Relaxed surfaces of Nb5Si3N (P63/mcm)

Miller indices refer to the conventional cell with roughly a = 7.5 Å, c = 5.4 Å. A slab's termination, or an adsorbate's site, needn't be the most stable one. Unless it was free, the lattice is the bulk crystal's, which may come from another functional.

A (11-22) slab (8 N, 40 Nb and 24 Si atoms), relaxed in RPBE:
72
Lattice="9.2984 0 0 0 13.0827 0 0 0 22.7685" pbc="T T F"
Si 6.668 0 7.587
Si 5.77 3.891 7.807
Si 5.77 9.192 7.807
N 3.267 0 7.982
Nb 1.849 1.551 7.953
Nb 1.849 11.532 7.953
Nb 7.785 2.287 8.06
Si 0.586 3.879 8.055
Nb 3.18 4.32 8.091
N 7.887 6.541 8.119
Nb 3.18 8.763 8.091
Si 0.586 9.203 8.055
Nb 7.785 10.796 8.06
Nb 5.865 6.541 8.311
Si 9.066 0 8.374
Nb 0.663 6.541 8.366
Nb 4.744 1.501 8.698
Nb 4.744 11.582 8.698
Si 3.329 6.541 9.451
Nb 7.91 4.954 9.642
Nb 7.91 8.129 9.642
Si 2.758 2.689 10.139
Si 2.758 10.393 10.139
Nb 0.107 2.154 10.245
Nb 0.107 10.928 10.245
Nb 2.564 0 10.335
N 4.77 0 10.276
Nb 4.761 4.39 10.268
Nb 4.761 8.693 10.268
Nb 7.081 0 10.39
N 0.117 6.541 10.351
Si 6.795 2.669 10.49
Si 6.795 10.414 10.49
Nb 1.6 4.999 10.94
Nb 1.6 8.083 10.94
Si 6.152 6.541 11.031
Si 0.269 0 11.738
Nb 4.82 1.542 11.828
Nb 4.82 11.541 11.828
Si 8.924 3.873 12.278
Si 8.924 9.21 12.278
N 6.303 0 12.417
Nb 3.856 6.541 12.434
Nb 8.638 6.541 12.379
Nb 1.659 2.151 12.501
Nb 6.313 4.387 12.523
N 1.65 6.541 12.493
Nb 6.313 8.696 12.523
Nb 1.659 10.931 12.501
Si 3.663 3.852 12.63
Si 3.663 9.231 12.63
Nb 7.809 1.588 13.126
Nb 7.809 11.495 13.126
Si 3.092 0 13.318
Nb 1.677 5.04 14.07
Nb 1.677 8.042 14.07
Nb 5.757 0 14.402
Si 6.653 6.541 14.394
Nb 0.556 0 14.457
N 7.832 0 14.65
Nb 3.241 2.221 14.678
Si 5.835 2.662 14.714
Nb 7.934 4.254 14.708
Nb 7.934 8.828 14.708
Si 5.835 10.421 14.714
Nb 3.241 10.861 14.678
Nb 4.571 4.991 14.815
N 3.154 6.541 14.786
Nb 4.571 8.092 14.815
Si 0.65 2.651 14.962
Si 0.65 10.432 14.962
Si 9.051 6.541 15.182

A (11-22) slab with O added as an adsorbate (8 N, 40 Nb, 1 O and 24 Si atoms), relaxed in RPBE with the first 39 atoms held:
73
Lattice="9.2984 0 0 0 13.0827 0 0 0 22.7685" pbc="T T F"
Si 6.668 0 6.337
Si 5.77 3.891 6.557
Si 5.77 9.192 6.557
N 3.267 0 6.732
Nb 1.849 1.551 6.703
Nb 1.849 11.532 6.703
Nb 7.785 2.287 6.81
Si 0.586 3.879 6.805
Nb 3.18 4.32 6.841
Nb 3.18 8.763 6.841
Si 0.586 9.203 6.805
Nb 7.785 10.796 6.81
N 7.887 6.541 6.869
Si 9.066 0 7.124
Nb 0.663 6.541 7.116
Nb 5.865 6.541 7.061
Nb 4.744 1.501 7.448
Nb 4.744 11.582 7.448
Si 3.329 6.541 8.201
Nb 7.91 4.954 8.392
Nb 7.91 8.129 8.392
Si 2.758 2.689 8.889
Si 2.758 10.393 8.889
N 4.77 0 9.026
Nb 0.107 2.154 8.995
Nb 4.761 4.39 9.018
Nb 4.761 8.693 9.018
Nb 0.107 10.928 8.995
Nb 2.564 0 9.085
Nb 7.081 0 9.14
N 0.117 6.541 9.101
Si 6.795 2.669 9.24
Si 6.795 10.414 9.24
Nb 1.6 4.999 9.69
Nb 1.6 8.083 9.69
Si 6.152 6.541 9.781
Si 0.269 0 10.488
Nb 4.82 1.542 10.578
Nb 4.82 11.541 10.578
Si 8.922 3.874 11.02
Nb 8.655 6.543 11.13
Si 8.932 9.212 11.062
N 6.299 0.019 11.161
Nb 3.854 6.528 11.207
Nb 1.659 2.148 11.253
Nb 6.312 4.373 11.267
N 1.65 6.564 11.254
Nb 6.318 8.692 11.257
Nb 1.672 10.924 11.267
Si 3.662 3.845 11.379
Si 3.688 9.235 11.375
Nb 7.782 11.503 11.847
Nb 7.808 1.587 11.873
Si 3.081 13.076 12.059
Nb 1.673 5.025 12.811
Nb 1.683 8.071 12.891
Si 6.633 6.526 13.107
Nb 5.734 13.076 13.144
Nb 0.544 0.007 13.207
N 7.816 0.009 13.4
Nb 3.234 2.212 13.432
Nb 7.924 4.258 13.445
Si 5.788 10.425 13.358
Si 5.837 2.64 13.464
N 3.172 6.437 13.506
Nb 7.863 8.804 13.477
Nb 3.187 10.814 13.52
Nb 4.6 4.956 13.577
Nb 4.505 8.105 13.604
Si 0.453 10.491 13.601
Si 0.645 2.65 13.712
Si 9.051 6.546 13.944
O 2.849 9.007 14.464

A (11-22) slab with O added as an adsorbate (8 N, 40 Nb, 1 O and 24 Si atoms), relaxed in RPBE with the first 39 atoms held:
73
Lattice="9.2984 0 0 0 13.0827 0 0 0 22.7685" pbc="T T F"
Si 6.668 0 6.337
Si 5.77 3.891 6.557
Si 5.77 9.192 6.557
N 3.267 0 6.732
Nb 1.849 1.551 6.703
Nb 1.849 11.532 6.703
Nb 7.785 2.287 6.81
Si 0.586 3.879 6.805
Nb 3.18 4.32 6.841
Nb 3.18 8.763 6.841
Si 0.586 9.203 6.805
Nb 7.785 10.796 6.81
N 7.887 6.541 6.869
Si 9.066 0 7.124
Nb 0.663 6.541 7.116
Nb 5.865 6.541 7.061
Nb 4.744 1.501 7.448
Nb 4.744 11.582 7.448
Si 3.329 6.541 8.201
Nb 7.91 4.954 8.392
Nb 7.91 8.129 8.392
Si 2.758 2.689 8.889
Si 2.758 10.393 8.889
N 4.77 0 9.026
Nb 0.107 2.154 8.995
Nb 4.761 4.39 9.018
Nb 4.761 8.693 9.018
Nb 0.107 10.928 8.995
Nb 2.564 0 9.085
Nb 7.081 0 9.14
N 0.117 6.541 9.101
Si 6.795 2.669 9.24
Si 6.795 10.414 9.24
Nb 1.6 4.999 9.69
Nb 1.6 8.083 9.69
Si 6.152 6.541 9.781
Si 0.269 0 10.488
Nb 4.82 1.542 10.578
Nb 4.82 11.541 10.578
Si 8.948 3.873 11.139
Nb 8.687 6.535 11.134
Si 8.947 9.204 11.053
Nb 1.67 2.158 11.244
N 1.687 6.539 11.241
Nb 3.886 6.529 11.233
Nb 6.327 8.74 11.243
N 6.326 13.035 11.163
Nb 6.348 4.388 11.29
Nb 1.666 10.931 11.251
Si 3.675 9.236 11.395
Si 3.719 3.842 11.479
Nb 7.788 1.573 11.86
Nb 7.814 11.483 11.871
Si 3.076 13.074 12.075
Nb 1.716 5.042 12.841
Si 6.584 6.61 12.838
Nb 1.687 8.029 12.822
Si 5.63 2.561 13.042
Nb 5.747 13.051 13.135
Nb 0.549 0.006 13.204
Nb 3.223 10.863 13.45
N 7.816 13.068 13.403
Nb 3.112 2.177 13.47
N 3.201 6.485 13.538
Nb 7.917 8.781 13.465
Si 5.82 10.404 13.457
Si 0.488 2.703 13.604
Nb 4.572 8.076 13.567
Nb 7.735 4.353 13.708
Si 0.614 10.419 13.677
Nb 4.752 4.979 13.804
Si 9.084 6.531 13.954
O 6.233 4.517 15.016

A (11-22) slab with O added as an adsorbate (8 N, 40 Nb, 1 O and 24 Si atoms), relaxed in RPBE with the first 39 atoms held:
73
Lattice="9.2984 0 0 0 13.0827 0 0 0 22.7685" pbc="T T F"
Si 6.668 0 6.337
Si 5.77 3.891 6.557
Si 5.77 9.192 6.557
N 3.267 0 6.732
Nb 1.849 1.551 6.703
Nb 1.849 11.532 6.703
Nb 7.785 2.287 6.81
Si 0.586 3.879 6.805
Nb 3.18 4.32 6.841
Nb 3.18 8.763 6.841
Si 0.586 9.203 6.805
Nb 7.785 10.796 6.81
N 7.887 6.541 6.869
Si 9.066 0 7.124
Nb 0.663 6.541 7.116
Nb 5.865 6.541 7.061
Nb 4.744 1.501 7.448
Nb 4.744 11.582 7.448
Si 3.329 6.541 8.201
Nb 7.91 4.954 8.392
Nb 7.91 8.129 8.392
Si 2.758 2.689 8.889
Si 2.758 10.393 8.889
N 4.77 0 9.026
Nb 0.107 2.154 8.995
Nb 4.761 4.39 9.018
Nb 4.761 8.693 9.018
Nb 0.107 10.928 8.995
Nb 2.564 0 9.085
Nb 7.081 0 9.14
N 0.117 6.541 9.101
Si 6.795 2.669 9.24
Si 6.795 10.414 9.24
Nb 1.6 4.999 9.69
Nb 1.6 8.083 9.69
Si 6.152 6.541 9.781
Si 0.269 0 10.488
Nb 4.82 1.542 10.578
Nb 4.82 11.541 10.578
Si 8.939 3.87 11.038
Si 8.924 9.206 11.04
Nb 8.643 6.542 11.116
Nb 1.689 2.154 11.246
Nb 6.338 4.396 11.244
N 1.672 6.544 11.23
Nb 3.873 6.539 11.242
Nb 1.657 10.927 11.25
N 6.314 13.073 11.161
Nb 6.313 8.702 11.263
Si 3.667 9.241 11.406
Si 3.727 3.85 11.501
Nb 7.82 1.575 11.876
Nb 7.803 11.483 11.878
Si 3.085 13.071 12.053
Nb 1.688 5.041 12.796
Nb 1.658 8.03 12.815
Si 6.592 6.517 13.027
Nb 5.745 13.066 13.135
Si 5.746 2.644 13.237
Nb 0.56 13.065 13.204
Nb 7.911 4.241 13.443
Si 5.794 10.412 13.432
N 7.823 13.07 13.397
Nb 3.185 2.135 13.476
N 3.149 6.509 13.48
Nb 7.892 8.795 13.455
Nb 3.201 10.898 13.452
Nb 4.553 8.061 13.567
Si 0.608 2.635 13.665
Si 0.609 10.408 13.682
Si 9.035 6.516 13.912
Nb 4.581 4.988 14.063
O 4.671 4.886 15.798
